Relaxed surfaces of SnSe3Si (Ibam)

Miller indices refer to the conventional cell with roughly a = 33.6 Å, b = 6.1 Å, c = 6.0 Å. A slab's termination, or an adsorbate's site, needn't be the most stable one. Unless it was free, the lattice is the bulk crystal's, which may come from another functional.

A (100) slab (12 Se, 4 Si and 4 Sn atoms), relaxed in r2SCAN+rVV10 with the first 6 atoms held:
20
Lattice="5.9351 0 0 0 6.008 0 0 0 27.6635" pbc="T T F"
Se 0 1.72 11.901
Se 2.968 4.288 11.901
Si 1.484 3.004 13.081
Si 4.451 3.004 13.081
Se 2.968 1.739 14.276
Se 0 4.269 14.276
Se 0 1.238 7.081
Se 2.968 4.77 7.081
Si 1.484 0 8.298
Si 4.451 0 8.298
Se 2.968 1.274 9.49
Se 0 4.734 9.49
Sn 2.968 1.543 17.906
Sn 0 4.465 17.906
Se 0 1.551 18.021
Se 2.968 4.457 18.021
Se 2.968 1.464 20.587
Se 0 4.544 20.587
Sn 0 1.475 20.713
Sn 2.968 4.533 20.713

A (100) slab (12 Se, 4 Si and 4 Sn atoms), relaxed in r2SCAN+rVV10:
20
Lattice="5.9351 0 0 0 6.008 0 0 0 28.7331" pbc="T T F"
Se 0 1.232 6.991
Se 2.968 4.776 6.991
Si 1.484 0 8.215
Si 4.451 0 8.215
Se 2.968 1.244 9.434
Se 0 4.764 9.434
Se 0 1.481 13.009
Sn 2.968 1.476 13.021
Sn 0 4.532 13.021
Se 2.968 4.527 13.009
Sn 0 1.476 15.713
Se 2.968 1.481 15.724
Se 0 4.527 15.724
Sn 2.968 4.532 15.713
Se 0 1.244 19.299
Se 2.968 4.764 19.299
Si 1.484 0 20.518
Si 4.451 0 20.518
Se 2.968 1.232 21.743
Se 0 4.776 21.743
